Relaxed structures from a DFT study of CH3CH(CH3)O adsorbed on Al-terminated γ-TiAl(110)

They can include metastable forms and reference structures, such as a clean host or a free molecule. Learned potentials proposed many of the starting structures, and made any amorphous part.

A slab (Al48C3H7OTi36), relaxed in rev-vdW-DF2 with the first 48 atoms held:
95
Lattice="12.1905 0 0 -4.0635 11.2331 0 0 0 25" pbc="T T F"
Al 0 1.404 6
Al 4.064 1.404 6
Al 8.127 1.404 6
Al 0 4.212 6
Al 4.064 4.212 6
Al 8.127 4.212 6
Al 0 7.021 6
Al 4.064 7.021 6
Al 8.127 7.021 6
Al 0 9.829 6
Al 4.064 9.829 6
Al 8.127 9.829 6
Ti 2.032 0 7.404
Ti 6.095 0 7.404
Ti 10.159 0 7.404
Ti 2.032 2.808 7.404
Ti 6.095 2.808 7.404
Ti 10.159 2.808 7.404
Ti -2.032 5.617 7.404
Ti 2.032 5.617 7.404
Ti 6.095 5.617 7.404
Ti -2.032 8.425 7.404
Ti 2.032 8.425 7.404
Ti 6.095 8.425 7.404
Al 0 1.404 8.808
Al 4.064 1.404 8.808
Al 8.127 1.404 8.808
Al 0 4.212 8.808
Al 4.064 4.212 8.808
Al 8.127 4.212 8.808
Al 0 7.021 8.808
Al 4.064 7.021 8.808
Al 8.127 7.021 8.808
Al 0 9.829 8.808
Al 4.064 9.829 8.808
Al 8.127 9.829 8.808
Ti 2.032 0 10.212
Ti 6.095 0 10.212
Ti 10.159 0 10.212
Ti 2.032 2.808 10.212
Ti 6.095 2.808 10.212
Ti 10.159 2.808 10.212
Ti -2.032 5.617 10.212
Ti 2.032 5.617 10.212
Ti 6.095 5.617 10.212
Ti -2.032 8.425 10.212
Ti 2.032 8.425 10.212
Ti 6.095 8.425 10.212
Al 0.005 1.411 11.637
Al 4.071 1.399 11.625
Al 8.117 1.397 11.623
Al 0.002 4.205 11.638
Al 4.072 4.216 11.624
Al 8.117 4.221 11.624
Al 0 7.013 11.642
Al 4.065 7.023 11.633
Al 8.124 7.024 11.636
Al 0.002 9.824 11.635
Al 4.063 9.829 11.633
Al 8.127 9.835 11.642
Ti 2.087 2.808 12.974
Ti 10.096 2.809 12.974
Ti 2.036 5.622 13.041
Ti 6.094 5.619 13.046
Ti -2.034 8.421 13.047
Ti 2.037 8.43 13.048
Ti 6.087 8.422 13.048
Ti -2.029 11.223 13.043
Ti 2.03 11.231 13.046
Ti 10.156 -0.001 13.052
Ti 6.102 2.808 13.055
Ti 10.155 5.621 13.056
Al -0.021 1.355 14.413
Al 4.049 1.403 14.366
Al 8.139 1.403 14.367
Al 4.049 4.212 14.363
Al 8.137 4.214 14.369
Al -0.021 4.261 14.414
Al 0.003 7.033 14.368
Al 4.064 7.02 14.367
Al 8.121 7.021 14.367
Al 0.001 9.829 14.367
Al 4.062 9.83 14.367
Al 8.13 9.815 14.368
O 0.159 2.808 15.62
H 1.994 2.773 16.585
C 0.926 2.801 16.876
H 0.92 4.967 17.046
H 0.816 0.642 17.084
C 0.632 4.081 17.635
C 0.57 1.55 17.657
H -0.504 1.536 17.898
H -0.44 4.151 17.878
H 1.142 1.518 18.596
H 1.207 4.102 18.572

A slab (Al48C3H7OTi36), relaxed in rev-vdW-DF2 with the first 48 atoms held:
95
Lattice="12.1905 0 0 -4.0635 11.2331 0 0 0 25" pbc="T T F"
Al 0 1.404 6
Al 4.064 1.404 6
Al 8.127 1.404 6
Al 0 4.212 6
Al 4.064 4.212 6
Al 8.127 4.212 6
Al 0 7.021 6
Al 4.064 7.021 6
Al 8.127 7.021 6
Al 0 9.829 6
Al 4.064 9.829 6
Al 8.127 9.829 6
Ti 2.032 0 7.404
Ti 6.095 0 7.404
Ti 10.159 0 7.404
Ti 2.032 2.808 7.404
Ti 6.095 2.808 7.404
Ti 10.159 2.808 7.404
Ti -2.032 5.617 7.404
Ti 2.032 5.617 7.404
Ti 6.095 5.617 7.404
Ti -2.032 8.425 7.404
Ti 2.032 8.425 7.404
Ti 6.095 8.425 7.404
Al 0 1.404 8.808
Al 4.064 1.404 8.808
Al 8.127 1.404 8.808
Al 0 4.212 8.808
Al 4.064 4.212 8.808
Al 8.127 4.212 8.808
Al 0 7.021 8.808
Al 4.064 7.021 8.808
Al 8.127 7.021 8.808
Al 0 9.829 8.808
Al 4.064 9.829 8.808
Al 8.127 9.829 8.808
Ti 2.032 0 10.212
Ti 6.095 0 10.212
Ti 10.159 0 10.212
Ti 2.032 2.808 10.212
Ti 6.095 2.808 10.212
Ti 10.159 2.808 10.212
Ti -2.032 5.617 10.212
Ti 2.032 5.617 10.212
Ti 6.095 5.617 10.212
Ti -2.032 8.425 10.212
Ti 2.032 8.425 10.212
Ti 6.095 8.425 10.212
Al 0.01 1.412 11.623
Al 4.056 1.409 11.625
Al 8.122 1.397 11.638
Al 0.001 4.213 11.633
Al 4.062 4.217 11.635
Al 8.127 4.206 11.642
Al -0.001 7.018 11.633
Al 4.064 7.028 11.642
Al 8.13 7.017 11.636
Al -0.008 9.825 11.624
Al 4.062 9.836 11.639
Al 8.137 9.821 11.624
Ti 6.04 -0.001 12.975
Ti 10.222 0 12.974
Ti 2.033 2.811 13.047
Ti 6.093 2.818 13.043
Ti -2.024 5.619 13.048
Ti 2.027 5.611 13.048
Ti 6.098 5.62 13.046
Ti -2.03 8.422 13.046
Ti 2.028 8.419 13.042
Ti 2.026 0 13.054
Ti 10.161 2.809 13.053
Ti 6.1 8.42 13.055
Al -0.012 1.405 14.367
Al 4.078 1.405 14.366
Al 8.147 1.452 14.413
Al 0.002 4.212 14.367
Al 4.063 4.213 14.368
Al 8.124 4.226 14.367
Al 0 7.02 14.368
Al 4.061 7.008 14.368
Al 8.133 7.02 14.367
Al 0.014 9.828 14.363
Al 4.085 9.78 14.413
Al 8.116 9.827 14.369
O 7.971 0 15.621
H 6.144 0.006 16.606
C 7.217 0.001 16.884
H 7.289 2.164 17.078
H 3.203 9.069 17.071
C 3.482 9.966 17.649
C 7.557 1.263 17.653
H 8.633 1.298 17.884
H 4.557 9.919 17.878
H 6.995 1.29 18.598
H 2.92 9.941 18.594

A slab (Al48C3H7OTi36), relaxed in rev-vdW-DF2 with the first 48 atoms held:
95
Lattice="12.1905 0 0 -4.0635 11.2331 0 0 0 25" pbc="T T F"
Al 0 1.404 6
Al 4.064 1.404 6
Al 8.127 1.404 6
Al 0 4.212 6
Al 4.064 4.212 6
Al 8.127 4.212 6
Al 0 7.021 6
Al 4.064 7.021 6
Al 8.127 7.021 6
Al 0 9.829 6
Al 4.064 9.829 6
Al 8.127 9.829 6
Ti 2.032 0 7.404
Ti 6.095 0 7.404
Ti 10.159 0 7.404
Ti 2.032 2.808 7.404
Ti 6.095 2.808 7.404
Ti 10.159 2.808 7.404
Ti -2.032 5.617 7.404
Ti 2.032 5.617 7.404
Ti 6.095 5.617 7.404
Ti -2.032 8.425 7.404
Ti 2.032 8.425 7.404
Ti 6.095 8.425 7.404
Al 0 1.404 8.808
Al 4.064 1.404 8.808
Al 8.127 1.404 8.808
Al 0 4.212 8.808
Al 4.064 4.212 8.808
Al 8.127 4.212 8.808
Al 0 7.021 8.808
Al 4.064 7.021 8.808
Al 8.127 7.021 8.808
Al 0 9.829 8.808
Al 4.064 9.829 8.808
Al 8.127 9.829 8.808
Ti 2.032 0 10.212
Ti 6.095 0 10.212
Ti 10.159 0 10.212
Ti 2.032 2.808 10.212
Ti 6.095 2.808 10.212
Ti 10.159 2.808 10.212
Ti -2.032 5.617 10.212
Ti 2.032 5.617 10.212
Ti 6.095 5.617 10.212
Ti -2.032 8.425 10.212
Ti 2.032 8.425 10.212
Ti 6.095 8.425 10.212
Al -0.001 1.414 11.636
Al 8.126 1.378 11.604
Al 8.154 4.212 11.599
Al -0.002 7.017 11.634
Al 8.142 7.047 11.604
Al 0.003 9.842 11.639
Al 4.042 9.787 11.627
Al 8.128 9.858 11.628
Al 4.062 1.435 11.655
Al -0.014 4.21 11.666
Al 4.061 4.213 11.674
Al 4.046 6.981 11.659
Ti 6.22 2.803 13.003
Ti 10.123 2.765 13.029
Ti 6.236 5.625 13.007
Ti 10.135 5.657 13.023
Ti 6.109 8.403 13.03
Ti -2.055 8.496 13.002
Ti 2.051 11.21 13.036
Ti 6.024 11.186 13.001
Ti 2.048 0.093 13.08
Ti 2.007 8.344 13.08
Ti 1.98 2.879 13.231
Ti 1.953 5.539 13.236
Al -0.155 1.339 14.334
Al 4.347 4.219 14.323
Al -0.155 7.088 14.347
Al 8.112 9.854 14.342
Al 8.135 1.361 14.361
Al 4.144 1.454 14.361
Al 8.168 4.213 14.362
Al 4.117 6.957 14.353
Al 8.164 7.066 14.357
Al 4.052 9.765 14.36
Al -0.004 9.861 14.359
Al -0.404 4.207 14.501
O 1.408 4.196 14.957
H 2.965 4.188 16.301
C 1.857 4.19 16.367
H 1.751 2.029 16.537
H 1.763 6.351 16.552
C 1.413 2.926 17.076
C 1.419 5.452 17.084
H 0.316 2.883 17.182
H 0.322 5.5 17.189
H 1.849 2.911 18.087
H 1.854 5.457 18.096

A slab (Al48C3H7OTi36), relaxed in rev-vdW-DF2 with the first 48 atoms held:
95
Lattice="12.1905 0 0 -4.0635 11.2331 0 0 0 25" pbc="T T F"
Al 0 1.404 6
Al 4.064 1.404 6
Al 8.127 1.404 6
Al 0 4.212 6
Al 4.064 4.212 6
Al 8.127 4.212 6
Al 0 7.021 6
Al 4.064 7.021 6
Al 8.127 7.021 6
Al 0 9.829 6
Al 4.064 9.829 6
Al 8.127 9.829 6
Ti 2.032 0 7.404
Ti 6.095 0 7.404
Ti 10.159 0 7.404
Ti 2.032 2.808 7.404
Ti 6.095 2.808 7.404
Ti 10.159 2.808 7.404
Ti -2.032 5.617 7.404
Ti 2.032 5.617 7.404
Ti 6.095 5.617 7.404
Ti -2.032 8.425 7.404
Ti 2.032 8.425 7.404
Ti 6.095 8.425 7.404
Al 0 1.404 8.808
Al 4.064 1.404 8.808
Al 8.127 1.404 8.808
Al 0 4.212 8.808
Al 4.064 4.212 8.808
Al 8.127 4.212 8.808
Al 0 7.021 8.808
Al 4.064 7.021 8.808
Al 8.127 7.021 8.808
Al 0 9.829 8.808
Al 4.064 9.829 8.808
Al 8.127 9.829 8.808
Ti 2.032 0 10.212
Ti 6.095 0 10.212
Ti 10.159 0 10.212
Ti 2.032 2.808 10.212
Ti 6.095 2.808 10.212
Ti 10.159 2.808 10.212
Ti -2.032 5.617 10.212
Ti 2.032 5.617 10.212
Ti 6.095 5.617 10.212
Ti -2.032 8.425 10.212
Ti 2.032 8.425 10.212
Ti 6.095 8.425 10.212
Al 0.002 1.399 11.635
Al 4.063 1.405 11.633
Al 8.127 1.411 11.642
Al 0.008 4.208 11.625
Al 4.054 4.205 11.623
Al 8.132 4.22 11.638
Al 0.008 7.025 11.624
Al 4.053 7.029 11.624
Al 8.129 7.014 11.638
Al 0.001 9.831 11.633
Al 4.061 9.833 11.636
Al 8.127 9.821 11.642
Ti 2.037 0.006 13.048
Ti 2.03 2.806 13.046
Ti 10.162 2.798 13.042
Ti -1.977 5.617 12.975
Ti 6.032 5.617 12.974
Ti -2.027 8.431 13.042
Ti 2.03 8.427 13.046
Ti 2.023 11.232 13.048
Ti 6.093 11.23 13.047
Ti 6.094 2.808 13.054
Ti 2.038 5.616 13.054
Ti 6.089 8.43 13.055
Al 0.002 1.404 14.367
Al 4.061 1.405 14.367
Al 8.13 1.39 14.368
Al -0.015 4.212 14.365
Al 4.075 4.212 14.367
Al 8.108 4.164 14.415
Al -0.014 7.02 14.364
Al 4.074 7.022 14.369
Al 8.103 7.071 14.411
Al 0 9.829 14.368
Al 4.057 9.83 14.367
Al 8.13 9.841 14.368
O 8.288 5.619 15.618
H -2.077 5.772 16.59
C 9.051 5.646 16.876
H 9.232 3.484 16.98
H 8.753 7.781 17.148
C 8.866 4.322 17.594
C 8.589 6.838 17.694
H 7.804 4.152 17.829
H 7.519 6.751 17.934
H 9.437 4.323 18.534
H 9.159 6.892 18.634

A slab (Al48C3H7OTi36), relaxed in rev-vdW-DF2 with the first 48 atoms held:
95
Lattice="12.1905 0 0 -4.0635 11.2331 0 0 0 25" pbc="T T F"
Al 0 1.404 6
Al 4.064 1.404 6
Al 8.127 1.404 6
Al 0 4.212 6
Al 4.064 4.212 6
Al 8.127 4.212 6
Al 0 7.021 6
Al 4.064 7.021 6
Al 8.127 7.021 6
Al 0 9.829 6
Al 4.064 9.829 6
Al 8.127 9.829 6
Ti 2.032 0 7.404
Ti 6.095 0 7.404
Ti 10.159 0 7.404
Ti 2.032 2.808 7.404
Ti 6.095 2.808 7.404
Ti 10.159 2.808 7.404
Ti -2.032 5.617 7.404
Ti 2.032 5.617 7.404
Ti 6.095 5.617 7.404
Ti -2.032 8.425 7.404
Ti 2.032 8.425 7.404
Ti 6.095 8.425 7.404
Al 0 1.404 8.808
Al 4.064 1.404 8.808
Al 8.127 1.404 8.808
Al 0 4.212 8.808
Al 4.064 4.212 8.808
Al 8.127 4.212 8.808
Al 0 7.021 8.808
Al 4.064 7.021 8.808
Al 8.127 7.021 8.808
Al 0 9.829 8.808
Al 4.064 9.829 8.808
Al 8.127 9.829 8.808
Ti 2.032 0 10.212
Ti 6.095 0 10.212
Ti 10.159 0 10.212
Ti 2.032 2.808 10.212
Ti 6.095 2.808 10.212
Ti 10.159 2.808 10.212
Ti -2.032 5.617 10.212
Ti 2.032 5.617 10.212
Ti 6.095 5.617 10.212
Ti -2.032 8.425 10.212
Ti 2.032 8.425 10.212
Ti 6.095 8.425 10.212
Al 0 1.411 11.642
Al 4.065 1.399 11.635
Al 8.126 1.404 11.633
Al 0.005 4.22 11.637
Al 4.071 4.208 11.626
Al 8.117 4.205 11.623
Al 0.002 7.013 11.638
Al 4.071 7.024 11.624
Al 8.117 7.029 11.624
Al -0.001 9.822 11.642
Al 4.065 9.831 11.632
Al 8.125 9.832 11.636
Ti 6.101 0.006 13.048
Ti 2.034 2.799 13.045
Ti 6.094 2.806 13.047
Ti 2.087 5.617 12.976
Ti 10.096 5.617 12.973
Ti 2.036 8.431 13.04
Ti 6.094 8.427 13.046
Ti -2.034 11.23 13.047
Ti 6.087 11.23 13.048
Ti 10.154 2.806 13.05
Ti 6.102 5.616 13.055
Ti -2.035 8.43 13.056
Al 0.003 1.391 14.369
Al 4.065 1.404 14.368
Al 8.125 1.404 14.367
Al -0.024 4.162 14.409
Al 4.049 4.212 14.367
Al 8.14 4.211 14.366
Al 4.048 7.02 14.363
Al 8.138 7.022 14.369
Al -0.019 7.07 14.415
Al 0.002 9.842 14.367
Al 4.064 9.828 14.367
Al 8.121 9.83 14.367
O 0.151 5.614 15.617
H 1.945 5.379 16.629
C 0.887 5.574 16.89
H 1.193 7.724 16.95
H 0.449 3.469 17.202
C 0.767 6.923 17.575
C 0.337 4.432 17.725
H -0.288 7.159 17.787
H -0.73 4.591 17.942
H 1.319 6.91 18.526
H 0.885 4.362 18.676
